Relaxed structures: I41/amd Sn(101) on P63/mmc Pt2Si3(0001)

4 cells of Sn(101) on 6 of Pt2Si3(0001), with [10-1] along [1-100]; the film is strained by +1.7% and +0.3% in the plane and −0.8% along its normal. The learned potential PET-MAD placed the film on the substrate, for up to three pairs of terminations. DFT then relaxed up to 6 Å on each side of the interface, with the rest of the substrate held and the rest of the film rigid, and the same atoms of each slab alone.

The interface (Pt24Si36Sn40), relaxed in r2SCAN+rVV10:
100
Lattice="0 6.7595 0 -11.7078 0 0 0 0 38.4" pbc="T T F"
Si -7.811 0.005 7.479
Si -3.909 0.005 7.479
Si -0.006 0.005 7.479
Si -9.763 3.385 7.479
Si -5.86 3.385 7.479
Si -1.958 3.385 7.479
Pt -7.811 2.259 8.271
Pt -3.909 2.259 8.271
Pt -0.006 2.259 8.271
Pt -9.763 5.638 8.271
Pt -5.86 5.638 8.271
Pt -1.958 5.638 8.271
Si -9.763 1.131 9.218
Si -5.86 1.131 9.218
Si -1.957 1.131 9.218
Si -7.811 4.511 9.218
Si -3.909 4.511 9.218
Si -0.006 4.511 9.218
Si -11.706 2.251 10.771
Si -7.803 2.251 10.771
Si -3.9 2.251 10.771
Si -9.754 5.631 10.771
Si -5.852 5.631 10.771
Si -1.949 5.631 10.771
Pt -9.754 1.125 11.622
Pt -5.852 1.125 11.622
Pt -1.949 1.125 11.622
Pt -11.706 4.504 11.622
Pt -7.803 4.504 11.622
Pt -3.9 4.504 11.622
Si -0.011 0.054 12.942
Si -1.966 3.433 12.941
Si -7.822 0.026 13.01
Si -3.907 0.038 12.985
Si -9.783 3.417 12.983
Si -5.868 3.405 13.01
Pt -9.794 1.21 14.347
Pt -1.981 1.262 14.292
Pt -3.937 4.588 14.347
Pt -0.046 4.644 14.292
Pt -5.857 1.152 14.355
Pt -7.873 4.534 14.353
Si -7.809 2.264 15.214
Si -3.934 2.329 15.224
Si -0.017 2.375 15.182
Si -5.914 5.642 15.215
Si -9.791 5.71 15.222
Si -2.001 5.755 15.184
Si -1.908 1.22 16.691
Si -0.09 4.599 16.69
Si -5.78 1.067 16.819
Si -9.802 1.19 16.816
Si -7.927 4.449 16.817
Si -3.902 4.569 16.817
Pt -7.756 2.185 17.595
Pt -3.832 2.265 17.627
Pt -0.037 2.393 17.597
Pt -9.873 5.646 17.625
Pt -5.947 5.561 17.595
Pt -1.959 5.773 17.597
Sn -11.649 0.245 19.313
Sn -5.715 3.174 19.288
Sn -2.058 3.625 19.313
Sn -7.989 6.561 19.279
Sn -2.99 0.542 19.671
Sn -10.72 3.925 19.672
Sn -8.354 2.501 20.364
Sn -5.357 5.877 20.365
Sn -11.272 1.26 22.17
Sn -5.435 1.468 22.232
Sn -2.433 4.641 22.171
Sn -8.272 4.847 22.24
Sn -2.478 0.847 22.691
Sn -11.229 4.225 22.695
Sn -8.352 0.957 22.878
Sn -5.352 4.337 22.88
Sn -8.316 3.135 24.893
Sn -2.462 3.135 24.893
Sn -11.243 6.515 24.893
Sn -5.389 6.515 24.893
Sn -11.245 2.727 25.587
Sn -5.391 2.727 25.587
Sn -8.318 6.107 25.587
Sn -2.464 6.107 25.587
Sn -8.317 1.549 27.769
Sn -2.463 1.549 27.769
Sn -11.244 4.929 27.769
Sn -5.39 4.929 27.769
Sn -11.245 1.175 28.309
Sn -5.391 1.175 28.309
Sn -8.318 4.554 28.309
Sn -2.464 4.554 28.309
Sn -8.309 0 30.437
Sn -2.455 0 30.437
Sn -11.236 3.38 30.437
Sn -5.383 3.38 30.437
Sn -8.312 2.918 30.892
Sn -2.458 2.918 30.892
Sn -11.239 6.298 30.892
Sn -5.385 6.298 30.892

The strained slab of I41/amd Sn(101) alone (Sn40), relaxed in r2SCAN+rVV10:
40
Lattice="0 6.7595 0 -11.7078 0 0 0 0 25.6" pbc="T T F"
Sn -11.242 3.053 7.286
Sn -5.388 3.053 7.285
Sn -8.315 6.433 7.285
Sn -2.461 6.433 7.285
Sn -8.315 2.59 7.595
Sn -2.461 2.59 7.595
Sn -11.242 5.969 7.595
Sn -5.388 5.969 7.595
Sn -11.243 1.295 9.766
Sn -5.389 1.295 9.766
Sn -8.316 4.675 9.766
Sn -2.462 4.675 9.766
Sn -8.316 0.969 10.262
Sn -2.462 0.969 10.262
Sn -11.243 4.349 10.262
Sn -5.389 4.349 10.262
Sn -8.316 3.139 12.453
Sn -2.462 3.139 12.453
Sn -11.243 6.519 12.453
Sn -5.389 6.519 12.453
Sn -11.245 2.731 13.146
Sn -5.391 2.731 13.146
Sn -8.318 6.111 13.146
Sn -2.464 6.111 13.146
Sn -8.317 1.553 15.328
Sn -2.463 1.553 15.328
Sn -11.244 4.933 15.328
Sn -5.39 4.933 15.328
Sn -11.245 1.179 15.868
Sn -5.391 1.179 15.868
Sn -8.318 4.559 15.868
Sn -2.464 4.559 15.868
Sn -8.31 0.004 17.996
Sn -2.456 0.004 17.996
Sn -11.236 3.384 17.996
Sn -5.383 3.384 17.996
Sn -8.312 2.922 18.451
Sn -2.458 2.922 18.451
Sn -11.239 6.302 18.451
Sn -5.385 6.302 18.451

The interface (Pt24Si36Sn40), relaxed in r2SCAN+rVV10:
100
Lattice="0 6.7595 0 -11.7078 0 0 0 0 38.4" pbc="T T F"
Si -9.748 1.148 7.337
Si -5.846 1.148 7.337
Si -1.943 1.148 7.337
Si -11.7 4.528 7.337
Si -7.797 4.528 7.337
Si -3.895 4.528 7.337
Pt -11.699 2.274 8.014
Pt -7.797 2.274 8.014
Pt -3.894 2.274 8.014
Pt -9.748 5.654 8.014
Pt -5.846 5.654 8.014
Pt -1.943 5.654 8.014
Si -11.703 0.016 9.26
Si -7.8 0.016 9.26
Si -3.898 0.016 9.26
Si -9.752 3.395 9.26
Si -5.849 3.395 9.26
Si -1.947 3.395 9.26
Pt -7.814 2.253 10.731
Pt -3.911 2.253 10.731
Pt -0.009 2.253 10.731
Pt -9.765 5.633 10.731
Pt -5.862 5.633 10.731
Pt -1.96 5.633 10.731
Si -9.764 1.127 11.595
Si -5.861 1.127 11.595
Si -1.959 1.127 11.595
Si -7.813 4.507 11.595
Si -3.91 4.507 11.595
Si -0.007 4.507 11.595
Si -11.688 2.167 13.119
Si -7.812 2.162 13.137
Si -9.749 5.541 13.136
Si -5.873 5.547 13.119
Si -3.906 2.201 13.152
Si -1.947 5.58 13.152
Pt -9.762 0.991 14.009
Pt -5.858 0.991 13.968
Pt -1.925 1.066 14.024
Pt -11.7 4.371 13.97
Pt -7.796 4.371 14.011
Pt -3.926 4.446 14.023
Si -3.894 0.11 15.375
Si -1.96 3.491 15.376
Si -11.698 0.232 15.512
Si -7.832 0.206 15.471
Si -9.732 3.586 15.47
Si -5.867 3.612 15.516
Pt -5.836 1.416 16.62
Pt -0.023 4.8 16.623
Pt -9.751 1.435 16.73
Pt -2.045 1.352 16.748
Pt -3.815 4.729 16.748
Pt -7.816 4.814 16.733
Si -0.057 2.559 17.433
Si -5.8 5.936 17.433
Si -7.745 2.494 17.562
Si -3.978 2.451 17.64
Si -1.884 5.834 17.64
Si -9.82 5.877 17.564
Sn -1.514 1.444 19.538
Sn -4.349 4.818 19.538
Sn -10.147 1.489 19.559
Sn -7.43 4.9 19.563
Sn -7.155 1.223 19.878
Sn -10.427 4.58 19.868
Sn -4.371 1.867 20.304
Sn -1.495 5.254 20.305
Sn -7.362 3.039 22.403
Sn -1.458 2.989 22.428
Sn -10.209 6.413 22.407
Sn -4.405 6.368 22.431
Sn -1.451 0.043 22.899
Sn -4.411 3.42 22.896
Sn -7.314 0.1 22.961
Sn -10.258 3.477 22.958
Sn -10.25 1.271 25.031
Sn -4.396 1.271 25.031
Sn -7.323 4.651 25.031
Sn -1.469 4.651 25.031
Sn -7.325 1.679 25.725
Sn -1.471 1.679 25.725
Sn -10.252 5.059 25.725
Sn -4.398 5.059 25.725
Sn -10.251 2.857 27.907
Sn -4.397 2.857 27.907
Sn -7.324 6.236 27.907
Sn -1.47 6.236 27.907
Sn -7.325 3.231 28.446
Sn -1.471 3.231 28.446
Sn -10.252 6.611 28.446
Sn -4.398 6.611 28.446
Sn -7.316 1.026 30.575
Sn -1.462 1.026 30.575
Sn -10.243 4.406 30.575
Sn -4.389 4.406 30.575
Sn -10.246 1.488 31.03
Sn -4.392 1.488 31.03
Sn -7.319 4.868 31.03
Sn -1.465 4.868 31.03

The interface (Pt24Si36Sn40), relaxed in r2SCAN+rVV10:
100
Lattice="0 6.7595 0 -11.7078 0 0 0 0 38.4" pbc="T T F"
Pt -9.767 1.131 7.43
Pt -5.864 1.131 7.43
Pt -1.962 1.131 7.43
Pt -7.816 4.511 7.43
Pt -3.913 4.511 7.43
Pt -0.01 4.511 7.43
Si -7.816 2.257 8.027
Si -3.913 2.257 8.027
Si -0.011 2.257 8.027
Si -9.767 5.636 8.027
Si -5.865 5.636 8.027
Si -1.962 5.636 8.027
Si -9.764 1.134 9.761
Si -5.861 1.134 9.761
Si -1.959 1.134 9.761
Si -7.813 4.514 9.761
Si -3.91 4.514 9.761
Si -0.007 4.514 9.761
Pt -7.813 2.261 10.509
Pt -3.91 2.261 10.509
Pt -0.008 2.261 10.509
Pt -9.764 5.641 10.509
Pt -5.862 5.641 10.509
Pt -1.959 5.641 10.509
Si -7.811 0.006 11.868
Si -3.908 0.006 11.868
Si -0.006 0.006 11.868
Si -9.762 3.386 11.868
Si -5.86 3.386 11.868
Si -1.957 3.386 11.868
Pt -11.703 2.298 13.227
Pt -7.804 2.261 13.234
Pt -3.921 2.268 13.24
Pt -5.835 5.644 13.242
Pt -1.961 5.645 13.233
Pt -9.765 5.677 13.226
Si -5.861 1.131 14.136
Si -1.95 1.148 14.074
Si -9.761 1.16 14.118
Si -7.81 4.526 14.072
Si -3.896 4.51 14.145
Si -0.002 4.543 14.115
Si -11.697 2.261 15.636
Si -9.768 5.638 15.635
Si -7.798 2.238 15.658
Si -3.916 2.258 15.66
Si -5.834 5.636 15.662
Si -1.963 5.62 15.657
Pt -1.95 1.117 16.497
Pt -7.803 4.494 16.495
Pt -9.755 1.119 16.578
Pt -5.847 1.112 16.611
Pt -3.905 4.487 16.626
Pt -0.004 4.502 16.569
Si -0.034 0.043 17.54
Si -9.732 3.426 17.536
Si -7.844 6.674 17.537
Si -3.845 0.038 17.561
Si -1.888 3.299 17.56
Si -5.916 3.413 17.563
Sn -6.348 1.191 19.484
Sn -9.455 1.407 19.519
Sn -3.468 4.551 19.482
Sn -0.414 4.975 19.59
Sn -0.766 1.659 19.784
Sn -9.135 4.901 19.824
Sn -6.338 4.185 20.241
Sn -3.505 0.769 20.25
Sn -9.345 3.027 22.355
Sn -3.452 3.086 22.365
Sn -0.512 6.42 22.382
Sn -6.405 6.468 22.375
Sn -0.537 2.592 22.838
Sn -6.401 2.65 22.837
Sn -3.455 6.022 22.847
Sn -9.316 5.968 22.87
Sn -9.318 1.44 24.987
Sn -3.464 1.44 24.987
Sn -6.391 4.82 24.987
Sn -0.537 4.82 24.987
Sn -6.393 1.032 25.681
Sn -0.539 1.032 25.681
Sn -9.32 4.412 25.681
Sn -3.466 4.412 25.681
Sn -6.392 3.234 27.863
Sn -0.538 3.234 27.863
Sn -9.319 6.614 27.863
Sn -3.465 6.614 27.863
Sn -9.32 2.86 28.402
Sn -3.466 2.86 28.402
Sn -6.393 6.239 28.402
Sn -0.539 6.239 28.402
Sn -6.385 1.685 30.53
Sn -0.531 1.685 30.53
Sn -9.311 5.065 30.53
Sn -3.458 5.065 30.53
Sn -9.314 1.223 30.986
Sn -3.46 1.223 30.986
Sn -6.387 4.603 30.986
Sn -0.533 4.603 30.986
